Relaxed structures: I-4 BPO4(100) on I-4 BAsO4(100)

1 cell of BPO4(100) on 1 of BAsO4(100), with [010] along [010]; the film is strained by +3.2% and +2.4% in the plane and −0.2% along its normal. The learned potential PET-MAD placed the film on the substrate, for up to three pairs of terminations. DFT then relaxed up to 6 Å on each side of the interface, with the rest of the substrate held and the rest of the film rigid, and the same atoms of each slab alone.

The interface (9 As, 18 B, 72 O and 9 P atoms), relaxed in r2SCAN+rVV10:
108
Lattice="4.4472 0 0 0 6.8046 0 0 0 53.76" pbc="T T F"
O 2.957 4.058 6.985
O 0.923 5.933 7.676
As 2.28 4.945 8.123
B 0.138 6.535 8.62
O 3.295 6.198 8.869
O 0.7 0.785 9.328
O 1.547 4.258 9.524
O 3.2 2.603 9.805
B 2.213 3.441 10.508
As 4.418 1.728 10.556
O 1.208 2.638 11.239
O 2.947 4.206 11.532
O 3.715 0.8 11.774
O 0.993 6.006 12.039
B 0 0 12.766
As 2.224 5.103 12.766
O 3.455 6.006 13.499
O 0.734 0.798 13.758
O 1.49 4.2 13.998
O 3.216 2.604 14.256
As 0 1.701 14.989
B 2.224 3.402 14.989
O 1.232 2.604 15.723
O 2.957 4.2 15.982
O 3.714 0.798 16.221
O 0.992 6.006 16.48
B 0 0 17.213
As 2.224 5.103 17.213
O 3.455 6.006 17.947
O 0.734 0.798 18.205
O 1.49 4.2 18.445
O 3.216 2.604 18.703
As 0 1.701 19.437
B 2.224 3.402 19.437
O 1.232 2.604 20.17
O 2.957 4.2 20.429
O 3.714 0.798 20.668
O 0.992 6.006 20.927
As 2.221 5.103 21.65
B 4.443 6.802 21.659
O 3.448 6.001 22.381
O 0.722 0.79 22.66
O 1.496 4.194 22.872
O 3.219 2.595 23.157
As 0 1.697 23.886
B 2.223 3.403 23.871
O 1.229 2.604 24.602
O 2.95 4.221 24.852
O 3.722 0.796 25.117
O 1.028 6.055 25.441
B 4.441 0.027 26.14
As 2.245 5.099 26.106
O 3.471 5.987 26.846
O 0.624 0.89 27.145
O 1.543 4.113 27.273
O 3.312 2.547 27.749
P 0.014 1.693 28.304
B 2.211 3.343 28.325
O 1.161 2.505 28.932
O 2.802 4.221 29.336
O 3.864 0.783 29.384
O 1.077 5.938 29.883
B 4.444 6.766 30.445
P 2.222 5.091 30.455
O 3.368 5.94 31.026
O 0.576 0.819 31.481
O 1.635 4.216 31.569
O 3.28 2.525 32.034
P 4.434 1.682 32.602
B 2.211 3.362 32.607
O 1.124 2.542 33.177
O 3.851 0.79 33.707
O 2.798 4.193 33.656
O 1.077 5.943 34.187
P 2.213 5.083 34.756
B 4.436 6.763 34.756
O 3.348 5.945 35.325
O 0.575 0.791 35.805
O 1.627 4.192 35.856
O 3.3 2.541 36.336
P 4.436 1.681 36.905
B 2.213 3.361 36.905
O 1.124 2.542 37.474
O 3.851 0.79 38.005
O 2.798 4.193 37.954
O 1.077 5.943 38.484
P 2.213 5.083 39.054
B 4.436 6.763 39.053
O 3.348 5.945 39.623
O 0.575 0.791 40.102
O 1.627 4.192 40.153
O 3.3 2.541 40.633
P 4.435 1.677 41.21
B 2.211 3.358 41.201
O 1.142 2.523 41.777
O 3.845 0.809 42.324
O 2.782 4.206 42.252
O 1.051 5.927 42.824
P 2.22 5.101 43.36
B 4.426 6.787 43.399
O 3.349 5.944 43.937
O 0.535 0.816 44.417
O 1.672 4.209 44.511
O 3.436 2.707 44.996
B 2.144 3.085 45.182
P 4.422 1.595 45.652
O 1.251 2.463 46.007
O 3.828 0.857 46.744

The strained slab of I-4 BPO4(100) alone (9 B, 36 O and 9 P atoms), relaxed in r2SCAN+rVV10:
54
Lattice="4.4472 0 0 0 6.8046 0 0 0 33.6" pbc="T T F"
O 0.602 0.873 6.979
O 3.158 2.453 7.71
P 0 1.608 8.066
B 2.27 3.092 8.521
O 0.975 2.728 8.728
O 2.755 4.215 9.194
O 3.888 0.82 9.297
O 1.079 5.946 9.769
P 2.207 5.104 10.347
B 0.002 6.79 10.308
O 3.377 5.926 10.888
O 0.585 0.811 11.384
O 1.642 4.207 11.453
O 3.284 2.525 11.928
P 4.438 1.679 12.494
B 2.215 3.36 12.504
O 1.124 2.546 13.071
O 3.85 0.793 13.602
O 2.798 4.197 13.551
O 1.077 5.947 14.082
P 2.212 5.087 14.651
B 4.436 6.766 14.651
O 3.347 5.948 15.22
O 0.575 0.794 15.7
O 1.627 4.196 15.751
O 3.3 2.545 16.23
P 4.436 1.684 16.8
B 2.213 3.364 16.799
O 1.124 2.546 17.369
O 2.798 4.197 17.848
O 3.85 0.793 17.899
O 1.077 5.947 18.379
P 2.212 5.087 18.949
B 4.436 6.766 18.948
O 3.347 5.948 19.518
O 0.575 0.794 19.997
O 1.627 4.196 20.048
O 3.3 2.545 20.528
P 4.435 1.68 21.104
B 2.21 3.362 21.095
O 1.141 2.527 21.672
O 2.782 4.209 22.147
O 3.845 0.812 22.219
O 1.051 5.931 22.719
P 2.22 5.105 23.255
B 4.426 6.791 23.294
O 3.348 5.947 23.831
O 0.534 0.819 24.312
O 1.672 4.213 24.406
O 3.436 2.711 24.891
B 2.144 3.088 25.077
P 4.421 1.598 25.547
O 1.251 2.466 25.902
O 3.827 0.86 26.638
